Relaxed surfaces of Cu2CdGeS4 (Pmn21)

Miller indices refer to the conventional cell with roughly a = 7.7 Å, b = 6.6 Å, c = 6.3 Å. A slab's termination, or an adsorbate's site, needn't be the most stable one. Unless it was free, the lattice is the bulk crystal's, which may come from another functional.

A (010) slab with H added as an adsorbate (4 Cd, 8 Cu, 4 Ge, 1 H and 16 S atoms), relaxed in r2SCAN with the first 16 atoms held:
33
Lattice="6.2921 0 0 0 7.697 0 0 0 25.425" pbc="T T F"
S 0.891 1.776 5.897
S 0.891 5.921 5.897
Cu 2.985 1.886 6.603
Cu 2.985 5.811 6.603
S 4.136 0 6.728
Ge 0.108 0 6.983
Cd 0.14 3.848 7.14
S 3.858 3.848 7.235
S 0.648 0 9.187
Cd 3.201 0 9.151
Ge 3.224 3.848 9.406
S 0.984 3.848 9.547
Cu 0.056 1.91 10.329
Cu 0.056 5.787 10.329
S 4.059 2.053 10.449
S 4.059 5.644 10.449
S 0.876 1.743 12.454
S 0.876 5.953 12.453
Cu 3.135 1.921 12.613
Cu 3.135 5.775 12.613
S 4.075 0 13.364
Cd 0.151 3.848 13.653
S 3.871 3.849 13.667
Ge 0.109 7.696 13.827
Cd 3.364 0.003 15.774
Ge 3.425 3.85 15.887
S 1.144 3.851 16.06
Cu 0.124 1.975 16.632
Cu 0.124 5.728 16.633
S 1.097 0.003 17.038
S 4.239 2.088 16.958
S 4.239 5.614 16.956
H 1.634 0.005 18.277

A (010) slab with H added as an adsorbate (4 Cd, 8 Cu, 4 Ge, 1 H and 16 S atoms, net moment 1 μB), relaxed in r2SCAN with the first 16 atoms held:
33
Lattice="6.2921 0 0 0 7.697 0 0 0 25.425" pbc="T T F"
S 0.891 1.776 5.897
S 0.891 5.921 5.897
Cu 2.985 1.886 6.603
Cu 2.985 5.811 6.603
S 4.136 0 6.728
Ge 0.108 0 6.983
Cd 0.14 3.848 7.14
S 3.858 3.848 7.235
S 0.648 0 9.187
Cd 3.201 0 9.151
Ge 3.224 3.848 9.406
S 0.984 3.848 9.547
Cu 0.056 1.91 10.329
Cu 0.056 5.787 10.329
S 4.059 2.053 10.449
S 4.059 5.644 10.449
S 0.913 1.793 12.476
S 0.92 5.913 12.464
Cu 3.203 1.941 12.598
Cu 3.208 5.766 12.598
S 4.126 0.007 13.395
Ge 0.074 0.001 13.522
Cd 0.057 3.856 13.741
S 3.801 3.852 13.74
S 0.71 7.68 15.69
Cd 3.283 0.015 15.815
Ge 3.277 3.857 15.948
S 1.005 3.832 16.136
Cu 6.152 5.707 16.321
Cu 6.283 1.882 16.772
S 4.046 2.087 17.044
S 4.052 5.631 17.031
H 0.741 1.485 18.032

A (010) slab with H added as an adsorbate (4 Cd, 8 Cu, 4 Ge, 1 H and 16 S atoms, net moment 1 μB), relaxed in r2SCAN with the first 16 atoms held:
33
Lattice="6.2921 0 0 0 7.697 0 0 0 25.425" pbc="T T F"
S 0.891 1.776 5.897
S 0.891 5.921 5.897
Cu 2.985 1.886 6.603
Cu 2.985 5.811 6.603
S 4.136 0 6.728
Ge 0.108 0 6.983
Cd 0.14 3.848 7.14
S 3.858 3.848 7.235
S 0.648 0 9.187
Cd 3.201 0 9.151
Ge 3.224 3.848 9.406
S 0.984 3.848 9.547
Cu 0.056 1.91 10.329
Cu 0.056 5.787 10.329
S 4.059 2.053 10.449
S 4.059 5.644 10.449
S 0.987 1.717 12.362
S 0.919 5.837 12.501
Cu 3.257 1.976 12.648
Cu 3.231 5.779 12.627
S 4.207 0.02 13.396
Ge 0.162 7.685 13.502
Cd 6.219 3.773 13.673
S 3.693 3.898 13.872
H 1.001 2.776 14.859
S 0.89 0.098 15.653
Cd 3.477 0.165 15.842
Cu 0.224 2.35 16.118
Ge 3.456 3.993 16.178
Cu 0.247 5.802 16.484
S 4.453 2.19 17.042
S 4.379 5.813 17.038
S 1.393 4.046 17.064

A (010) slab with H added as an adsorbate (4 Cd, 8 Cu, 4 Ge, 1 H and 16 S atoms), relaxed in r2SCAN with the first 16 atoms held:
33
Lattice="6.2921 0 0 0 7.697 0 0 0 25.425" pbc="T T F"
S 0.891 1.776 5.897
S 0.891 5.921 5.897
Cu 2.985 1.886 6.603
Cu 2.985 5.811 6.603
S 4.136 0 6.728
Ge 0.108 0 6.983
Cd 0.14 3.848 7.14
S 3.858 3.848 7.235
S 0.648 0 9.187
Cd 3.201 0 9.151
Ge 3.224 3.848 9.406
S 0.984 3.848 9.547
Cu 0.056 1.91 10.329
Cu 0.056 5.787 10.329
S 4.059 2.053 10.449
S 4.059 5.644 10.449
Cu 2.981 1.334 12.257
S 0.818 1.769 12.53
S 0.88 5.912 12.499
Cu 3.161 5.907 12.544
H 3.589 2.951 13.344
Ge 0.033 7.658 13.641
S 4.058 7.695 13.649
S 3.948 4.173 13.842
Cd 0.22 3.866 13.923
S 0.603 7.62 15.819
Cd 3.182 7.544 16.151
Ge 3.177 3.643 16.325
S 0.797 3.766 16.382
Cu 5.957 5.69 16.543
Cu 5.973 1.868 16.593
S 3.929 5.511 17.4
S 3.96 1.813 17.492

A (010) slab with H added as an adsorbate (4 Cd, 8 Cu, 4 Ge, 1 H and 16 S atoms, net moment 1 μB), relaxed in r2SCAN with the first 16 atoms held:
33
Lattice="6.2921 0 0 0 7.697 0 0 0 25.425" pbc="T T F"
S 0.891 1.776 5.897
S 0.891 5.921 5.897
Cu 2.985 1.886 6.603
Cu 2.985 5.811 6.603
S 4.136 0 6.728
Ge 0.108 0 6.983
Cd 0.14 3.848 7.14
S 3.858 3.848 7.235
S 0.648 0 9.187
Cd 3.201 0 9.151
Ge 3.224 3.848 9.406
S 0.984 3.848 9.547
Cu 0.056 1.91 10.329
Cu 0.056 5.787 10.329
S 4.059 2.053 10.449
S 4.059 5.644 10.449
Cu 2.98 1.336 12.267
S 0.814 1.766 12.542
S 0.874 5.909 12.504
Cu 3.15 5.955 12.535
H 3.642 2.995 13.209
Ge 0.028 7.651 13.644
S 4.06 0.015 13.67
S 3.965 4.198 13.763
Cd 0.211 3.865 13.975
S 0.603 7.563 15.813
Cd 3.194 7.452 16.199
Ge 3.193 3.478 16.285
S 0.813 3.678 16.42
Cu 5.971 5.616 16.509
Cu 5.951 1.793 16.624
S 3.933 5.36 17.346
S 3.946 1.713 17.573

A (010) slab (4 Cd, 8 Cu, 4 Ge and 16 S atoms), relaxed in r2SCAN with the first 16 atoms held:
32
Lattice="6.2921 0 0 0 7.697 0 0 0 25.425" pbc="T T F"
S 0.891 1.776 5.897
S 0.891 5.921 5.897
Cu 2.985 1.886 6.603
Cu 2.985 5.811 6.603
S 4.136 0 6.728
Ge 0.108 0 6.983
Cd 0.14 3.848 7.14
S 3.858 3.848 7.235
S 0.648 0 9.187
Cd 3.201 0 9.151
Ge 3.224 3.848 9.406
S 0.984 3.848 9.547
Cu 0.056 1.91 10.329
Cu 0.056 5.787 10.329
S 4.059 2.053 10.449
S 4.059 5.644 10.449
S 0.91 1.797 12.476
S 0.911 5.903 12.476
Cu 3.199 1.94 12.596
Cu 3.199 5.76 12.595
S 4.128 0.001 13.376
Ge 0.075 0.002 13.517
S 3.79 3.85 13.737
Cd 0.049 3.851 13.774
S 0.71 0.001 15.69
Cd 3.285 0.002 15.782
Ge 3.253 3.85 15.941
S 0.989 3.849 16.194
Cu 6.129 1.964 16.323
Cu 6.129 5.734 16.323
S 4.034 2.074 17.027
S 4.034 5.627 17.027

A (010) slab (4 Cd, 8 Cu, 4 Ge and 16 S atoms), relaxed in HSE06+D4 with the first 16 atoms held:
32
Lattice="6.2921 0 0 0 7.697 0 0 0 25.425" pbc="T T F"
S 0.891 1.776 5.897
S 0.891 5.921 5.897
Cu 2.985 1.886 6.603
Cu 2.985 5.811 6.603
S 4.136 0 6.728
Ge 0.108 0 6.983
Cd 0.14 3.848 7.14
S 3.858 3.848 7.235
S 0.648 0 9.187
Cd 3.201 0 9.151
Ge 3.224 3.848 9.406
S 0.984 3.848 9.547
Cu 0.056 1.91 10.329
Cu 0.056 5.787 10.329
S 4.059 2.053 10.449
S 4.059 5.644 10.449
S 0.906 1.789 12.483
S 0.906 5.908 12.483
Cu 3.202 1.934 12.599
Cu 3.202 5.763 12.599
S 4.159 0 13.368
Ge 0.084 0 13.497
Cd 0.054 3.848 13.726
S 3.814 3.848 13.728
S 0.723 0 15.637
Cd 3.275 0 15.736
Ge 3.251 3.848 15.894
S 1.008 3.848 16.116
Cu 6.128 1.962 16.285
Cu 6.128 5.735 16.285
S 4.009 2.074 16.969
S 4.009 5.623 16.969

A (010) slab with H added as an adsorbate (4 Cd, 8 Cu, 4 Ge, 1 H and 16 S atoms, net moment 1 μB), relaxed in HSE06+D4 with the first 16 atoms held:
33
Lattice="6.2921 0 0 0 7.697 0 0 0 25.425" pbc="T T F"
S 0.891 1.776 5.897
S 0.891 5.921 5.897
Cu 2.985 1.886 6.603
Cu 2.985 5.811 6.603
S 4.136 0 6.728
Ge 0.108 0 6.983
Cd 0.14 3.848 7.14
S 3.858 3.848 7.235
S 0.648 0 9.187
Cd 3.201 0 9.151
Ge 3.224 3.848 9.406
S 0.984 3.848 9.547
Cu 0.056 1.91 10.329
Cu 0.056 5.787 10.329
S 4.059 2.053 10.449
S 4.059 5.644 10.449
S 0.899 1.759 12.467
S 0.899 5.938 12.467
Cu 3.178 1.94 12.601
Cu 3.178 5.757 12.601
S 4.102 0 13.354
Ge 0.063 0 13.607
Cd 0.118 3.849 13.654
S 3.889 3.849 13.683
Cd 3.425 0.001 15.765
Ge 3.401 3.849 15.861
S 1.152 3.849 15.985
Cu 0.067 1.988 16.531
Cu 0.067 5.711 16.53
S 1.077 0.001 16.781
S 4.183 2.101 16.947
S 4.183 5.598 16.947
H 1.551 0.001 18.042
